Relaxed structures from a DFT study of Co(acac) adsorbed on Al/Co-terminated CoAl(110)

They can include metastable forms and reference structures, such as a clean host or a free molecule. Learned potentials proposed many of the starting structures, and made any amorphous part.

A slab (Al32C5Co33H7O2, net moment 4.3 μB), relaxed in rev-vdW-DF2 with the first 32 atoms held:
79
Lattice="9.8332 0 0 -3.2777 9.2708 0 0 0 25" pbc="T T F"
Al 0 0 6
Co 2.458 0 6
Al 4.917 0 6
Co 7.375 0 6
Co -0.819 2.318 6
Al 1.639 2.318 6
Co 4.097 2.318 6
Al 6.555 2.318 6
Al -1.639 4.635 6
Co 0.819 4.635 6
Al 3.278 4.635 6
Co 5.736 4.635 6
Co -2.458 6.953 6
Al 0 6.953 6
Co 2.458 6.953 6
Al 4.917 6.953 6
Co 0.819 1.159 8.007
Al 3.278 1.159 8.007
Co 5.736 1.159 8.007
Al 8.194 1.159 8.007
Al 0 3.477 8.007
Co 2.458 3.477 8.007
Al 4.917 3.477 8.007
Co 7.375 3.477 8.007
Co -0.819 5.794 8.007
Al 1.639 5.794 8.007
Co 4.097 5.794 8.007
Al 6.555 5.794 8.007
Al -1.639 8.112 8.007
Co 0.819 8.112 8.007
Al 3.278 8.112 8.007
Co 5.736 8.112 8.007
Al -0.001 0.001 10.022
Co 7.368 0.006 10.009
Al 1.638 2.314 9.998
Co 4.109 2.322 10.027
Al 6.554 2.318 10.014
Co 9.006 2.322 10.009
Al -1.634 4.646 10.007
Co 0.817 4.637 9.992
Al 3.279 4.635 10.023
Co 5.736 4.622 10.028
Co -2.454 6.954 9.997
Al 0.001 6.953 10.013
Co 2.456 6.955 9.993
Al 4.92 6.955 9.998
Co -0.819 9.267 9.998
Al 1.632 9.265 10.01
Co 0.844 1.173 11.931
Co 2.426 3.453 11.918
Co -0.815 5.799 11.937
Co 4.109 5.833 11.92
Co 0.816 8.105 11.938
Co 5.73 8.084 11.931
Co 5.746 1.177 11.982
Co 7.367 3.465 11.976
Al 3.283 1.155 12.137
Al -0.01 3.476 12.141
Al 1.649 5.786 12.115
Al 6.56 5.793 12.133
Al -1.646 8.116 12.137
Al 3.274 8.124 12.141
Al 8.247 1.119 12.175
Al 4.823 3.541 12.394
Co 6.608 2.307 13.774
O 5.041 3.386 14.355
H 3.734 5.625 15.014
H 2.683 4.228 15.25
C 4.761 3.837 15.549
O 7.204 2.133 15.598
C 3.574 4.738 15.652
C 6.693 2.679 16.633
C 5.534 3.495 16.652
H 3.389 5.055 16.686
H 5.227 3.902 17.614
H 8.453 2.801 17.836
C 7.425 2.418 17.924
H 7.502 1.332 18.082
H 6.937 2.881 18.788

A slab (Al32C5Co33H7O2, net moment 4.3 μB), relaxed in rev-vdW-DF2 with the first 32 atoms held:
79
Lattice="9.8332 0 0 -3.2777 9.2708 0 0 0 25" pbc="T T F"
Al 0 0 6
Co 2.458 0 6
Al 4.917 0 6
Co 7.375 0 6
Co -0.819 2.318 6
Al 1.639 2.318 6
Co 4.097 2.318 6
Al 6.555 2.318 6
Al -1.639 4.635 6
Co 0.819 4.635 6
Al 3.278 4.635 6
Co 5.736 4.635 6
Co -2.458 6.953 6
Al 0 6.953 6
Co 2.458 6.953 6
Al 4.917 6.953 6
Co 0.819 1.159 8.007
Al 3.278 1.159 8.007
Co 5.736 1.159 8.007
Al 8.194 1.159 8.007
Al 0 3.477 8.007
Co 2.458 3.477 8.007
Al 4.917 3.477 8.007
Co 7.375 3.477 8.007
Co -0.819 5.794 8.007
Al 1.639 5.794 8.007
Co 4.097 5.794 8.007
Al 6.555 5.794 8.007
Al -1.639 8.112 8.007
Co 0.819 8.112 8.007
Al 3.278 8.112 8.007
Co 5.736 8.112 8.007
Al 0.001 -0.001 10.022
Al 4.924 0.007 10.009
Co 7.374 0.004 9.998
Al 1.636 2.316 9.998
Co 4.099 2.316 9.993
Al 6.555 2.318 10.013
Co 9.01 2.317 9.998
Co 0.819 4.649 10.028
Al 3.276 4.636 10.023
Co 5.738 4.634 9.992
Al 8.19 4.626 10.008
Co -2.45 6.949 10.009
Co 2.446 6.949 10.027
Al 0.001 6.953 10.014
Al 4.917 6.957 9.998
Co -0.813 9.265 10.009
Co 0.825 1.187 11.931
Co 5.739 1.166 11.938
Co 2.446 3.438 11.919
Co 7.37 3.471 11.938
Co 4.129 5.818 11.919
Co 5.711 8.098 11.931
Co -0.809 5.809 11.979
Co 0.809 8.096 11.98
Al 3.281 1.147 12.141
Al 8.201 1.154 12.136
Al -0.005 3.479 12.134
Al 4.906 3.484 12.115
Al 6.567 5.795 12.141
Al 3.273 8.116 12.135
Al -1.693 8.151 12.174
Al 1.732 5.728 12.392
Co -0.044 6.979 13.776
O 1.511 5.882 14.349
H 2.913 3.744 15.115
H 3.946 5.172 15.169
C 1.884 5.558 15.558
O -0.545 7.283 15.612
C 3.091 4.683 15.665
H 3.343 4.46 16.709
C 1.188 6.007 16.674
C 0.034 6.83 16.656
H 1.564 5.697 17.648
H -1.644 6.875 17.978
C -0.602 7.228 17.963
H -0.635 8.325 18.028
H -0.069 6.826 18.833

A slab (Al32C5Co33H7O2, net moment 4.1 μB), relaxed in rev-vdW-DF2 with the first 32 atoms held:
79
Lattice="9.8332 0 0 -3.2777 9.2708 0 0 0 25" pbc="T T F"
Al 0 0 6
Co 2.458 0 6
Al 4.917 0 6
Co 7.375 0 6
Co -0.819 2.318 6
Al 1.639 2.318 6
Co 4.097 2.318 6
Al 6.555 2.318 6
Al -1.639 4.635 6
Co 0.819 4.635 6
Al 3.278 4.635 6
Co 5.736 4.635 6
Co -2.458 6.953 6
Al 0 6.953 6
Co 2.458 6.953 6
Al 4.917 6.953 6
Co 0.819 1.159 8.007
Al 3.278 1.159 8.007
Co 5.736 1.159 8.007
Al 8.194 1.159 8.007
Al 0 3.477 8.007
Co 2.458 3.477 8.007
Al 4.917 3.477 8.007
Co 7.375 3.477 8.007
Co -0.819 5.794 8.007
Al 1.639 5.794 8.007
Co 4.097 5.794 8.007
Al 6.555 5.794 8.007
Al -1.639 8.112 8.007
Co 0.819 8.112 8.007
Al 3.278 8.112 8.007
Co 5.736 8.112 8.007
Al 0 0 10.019
Co 2.456 0.002 9.998
Al 4.916 0 10.01
Co -0.817 2.316 9.998
Al 1.633 2.31 10.007
Co 4.091 2.324 10.011
Al 6.556 2.317 10.018
Al -1.639 4.636 10.01
Co 0.826 4.633 10.011
Al 3.278 4.636 10.018
Co 5.729 4.638 10.011
Co 2.464 6.947 10.011
Al -0.001 6.954 10.018
Al 4.922 6.96 10.007
Co 7.372 6.955 9.998
Co 4.099 9.269 9.998
Co 5.737 1.144 11.933
Co 0.824 1.165 11.939
Co 7.387 3.481 11.933
Co -0.832 5.79 11.934
Co 0.818 8.127 11.933
Co 5.731 8.106 11.939
Co 2.462 3.479 11.986
Co 4.092 5.792 11.988
Al 8.194 1.16 12.136
Al -0.003 3.484 12.146
Al 6.558 5.787 12.146
Al -1.639 8.111 12.136
Al 3.286 1.159 12.15
Al 4.955 3.448 12.178
Al 1.6 5.823 12.179
Al 3.269 8.111 12.15
Co 3.278 4.632 13.779
O 3.935 3.398 15.109
O 2.625 5.844 15.13
C 3.869 3.519 16.386
C 2.69 5.7 16.404
H 3.991 1.442 16.873
H 5.544 2.288 16.884
H 1.015 6.919 16.927
H 2.566 7.768 16.929
C 3.28 4.604 17.053
C 4.483 2.384 17.162
C 2.076 6.821 17.201
H 3.279 4.594 18.142
H 4.399 2.523 18.246
H 2.162 6.662 18.283

A slab (Al32C5Co33H7O2, net moment 4.5 μB), relaxed in rev-vdW-DF2 with the first 32 atoms held:
79
Lattice="9.8332 0 0 -3.2777 9.2708 0 0 0 25" pbc="T T F"
Al 0 0 6
Co 2.458 0 6
Al 4.917 0 6
Co 7.375 0 6
Co -0.819 2.318 6
Al 1.639 2.318 6
Co 4.097 2.318 6
Al 6.555 2.318 6
Al -1.639 4.635 6
Co 0.819 4.635 6
Al 3.278 4.635 6
Co 5.736 4.635 6
Co -2.458 6.953 6
Al 0 6.953 6
Co 2.458 6.953 6
Al 4.917 6.953 6
Co 0.819 1.159 8.007
Al 3.278 1.159 8.007
Co 5.736 1.159 8.007
Al 8.194 1.159 8.007
Al 0 3.477 8.007
Co 2.458 3.477 8.007
Al 4.917 3.477 8.007
Co 7.375 3.477 8.007
Co -0.819 5.794 8.007
Al 1.639 5.794 8.007
Co 4.097 5.794 8.007
Al 6.555 5.794 8.007
Al -1.639 8.112 8.007
Co 0.819 8.112 8.007
Al 3.278 8.112 8.007
Co 5.736 8.112 8.007
Co 2.455 0.003 9.997
Co 7.371 0.002 10.009
Al 9.824 -0.001 10.002
Al 1.621 2.305 10.018
Co 4.072 2.317 10.027
Al 6.556 2.306 10.001
Co 8.997 2.323 10.005
Co 0.836 4.625 10.016
Co 5.735 4.639 10.005
Al -1.629 4.653 9.985
Al 3.284 4.657 10.031
Al -0.008 6.963 10.017
Co 2.471 6.951 10.014
Al 4.912 6.956 10.049
Co 7.369 6.962 9.988
Al 1.635 9.267 10.002
Co 0.775 1.135 11.919
Co -0.866 5.801 11.93
Co 0.819 8.15 11.943
Co 5.752 8.153 11.948
Co 5.758 1.154 11.983
Al 4.898 3.471 12.007
Co 7.376 3.509 11.954
Co 2.367 3.584 12
Al 3.244 1.146 12.143
Al -0.044 3.475 12.102
Co 4.053 5.767 12.097
Al 6.533 5.834 12.079
Al 1.545 5.863 12.072
Al 3.291 8.12 12.134
Al 8.195 1.163 12.223
Al -1.633 8.119 12.156
O 3.529 2.813 13.387
Co 6.394 2.541 13.708
C 2.838 3.877 13.941
C 3.708 5.071 14.134
H 3.158 5.94 14.517
H 1.294 2.613 14.763
C 4.987 4.935 14.795
O 5.65 3.84 14.906
C 1.865 3.513 15.032
H 1.162 4.338 15.216
H 6.649 6.228 15.234
H 5.064 7.067 15.213
C 5.58 6.137 15.481
H 2.424 3.321 15.967
H 5.511 5.976 16.57

A slab (Al32C5Co33H7O2, net moment 4.3 μB), relaxed in rev-vdW-DF2 with the first 32 atoms held:
79
Lattice="9.8332 0 0 -3.2777 9.2708 0 0 0 25" pbc="T T F"
Al 0 0 6
Co 2.458 0 6
Al 4.917 0 6
Co 7.375 0 6
Co -0.819 2.318 6
Al 1.639 2.318 6
Co 4.097 2.318 6
Al 6.555 2.318 6
Al -1.639 4.635 6
Co 0.819 4.635 6
Al 3.278 4.635 6
Co 5.736 4.635 6
Co -2.458 6.953 6
Al 0 6.953 6
Co 2.458 6.953 6
Al 4.917 6.953 6
Co 0.819 1.159 8.007
Al 3.278 1.159 8.007
Co 5.736 1.159 8.007
Al 8.194 1.159 8.007
Al 0 3.477 8.007
Co 2.458 3.477 8.007
Al 4.917 3.477 8.007
Co 7.375 3.477 8.007
Co -0.819 5.794 8.007
Al 1.639 5.794 8.007
Co 4.097 5.794 8.007
Al 6.555 5.794 8.007
Al -1.639 8.112 8.007
Co 0.819 8.112 8.007
Al 3.278 8.112 8.007
Co 5.736 8.112 8.007
Co 2.459 0.013 10.027
Al 4.916 0.001 10.023
Co 7.378 -0.001 9.993
Co -0.812 2.313 10.009
Al 1.639 2.316 10.014
Co 4.084 2.314 10.028
Al 6.556 2.321 9.998
Al -1.638 4.635 10.022
Co 0.826 4.629 10.009
Al 3.286 4.644 10.006
Co 5.736 4.64 9.997
Al -0.003 6.951 9.998
Co 2.46 6.952 9.992
Al 4.916 6.954 10.013
Co 7.371 6.953 9.998
Al 6.552 9.262 10.01
Co 5.768 1.183 11.92
Co 7.351 3.462 11.931
Co -0.815 5.822 11.931
Co 4.099 5.8 11.937
Co 0.808 8.075 11.918
Co 5.731 8.107 11.938
Co 0.834 1.175 11.983
Co 2.45 3.466 11.975
Al 8.207 1.16 12.14
Al 4.914 3.481 12.132
Al 1.641 5.785 12.141
Al 6.562 5.789 12.137
Al -1.643 8.116 12.137
Al 3.267 8.119 12.115
Al -0.055 3.513 12.175
Al 3.37 1.092 12.396
Co 1.616 2.369 13.773
O 3.151 1.247 14.361
H 5.722 0.812 14.968
H 1.497 8.63 15.289
C 3.708 1.192 15.543
C 4.96 0.386 15.645
O 1.291 2.936 15.585
C 3.161 1.858 16.633
C 2.007 2.681 16.611
H 5.35 0.362 16.67
H 3.677 1.75 17.586
H 1.57 4.437 17.744
C 1.558 3.346 17.887
H 0.516 3.063 18.095
H 2.187 3.085 18.745

A slab (Al32C5Co33H7O2, net moment 4.2 μB), relaxed in rev-vdW-DF2 with the first 32 atoms held:
79
Lattice="9.8332 0 0 -3.2777 9.2708 0 0 0 25" pbc="T T F"
Al 0 0 6
Co 2.458 0 6
Al 4.917 0 6
Co 7.375 0 6
Co -0.819 2.318 6
Al 1.639 2.318 6
Co 4.097 2.318 6
Al 6.555 2.318 6
Al -1.639 4.635 6
Co 0.819 4.635 6
Al 3.278 4.635 6
Co 5.736 4.635 6
Co -2.458 6.953 6
Al 0 6.953 6
Co 2.458 6.953 6
Al 4.917 6.953 6
Co 0.819 1.159 8.007
Al 3.278 1.159 8.007
Co 5.736 1.159 8.007
Al 8.194 1.159 8.007
Al 0 3.477 8.007
Co 2.458 3.477 8.007
Al 4.917 3.477 8.007
Co 7.375 3.477 8.007
Co -0.819 5.794 8.007
Al 1.639 5.794 8.007
Co 4.097 5.794 8.007
Al 6.555 5.794 8.007
Al -1.639 8.112 8.007
Co 0.819 8.112 8.007
Al 3.278 8.112 8.007
Co 5.736 8.112 8.007
Co 7.359 0.01 10.027
Al 1.625 2.31 9.976
Co 4.087 2.316 9.997
Al 6.548 2.294 10.031
Co 8.989 2.332 10.046
Co 0.831 4.638 10.008
Co 5.757 4.635 10.012
Al -1.625 4.65 10.024
Al 3.273 4.651 10.008
Al 0.001 6.955 10.002
Co 2.46 6.951 10.017
Al 4.915 6.961 9.999
Co 7.372 6.956 9.989
Co -0.82 9.263 9.978
Al 1.636 9.268 10.042
Al 6.554 9.266 10.013
Co 0.864 1.171 11.896
Co -0.796 5.836 11.931
Co 0.787 8.077 11.943
Co 5.709 8.084 11.934
Co 2.433 3.46 11.962
Al 4.912 3.488 11.983
Co 7.303 3.476 12.006
Co 4.088 5.815 12.005
Al 3.275 1.129 12.074
Al 8.266 1.096 12.142
Co 5.718 1.195 12.071
Al 0.008 3.507 12.12
Al 6.569 5.815 12.107
Al -1.668 8.123 12.139
Al 3.245 8.117 12.133
Al 1.626 5.802 12.227
O 8.243 2.527 13.473
Co 3.467 4.422 13.702
C 7.027 3.008 13.955
C 6.051 1.895 14.145
H 6.533 0.949 14.433
C 4.802 2.081 14.807
H 8.02 4.734 14.768
O 4.223 3.23 14.943
C 7.191 4.059 15.023
H 6.273 4.647 15.149
H 3.042 0.911 15.198
H 1.282 9.226 15.177
C 4.112 0.916 15.46
H 7.409 3.565 15.989
H 4.175 1.045 16.554
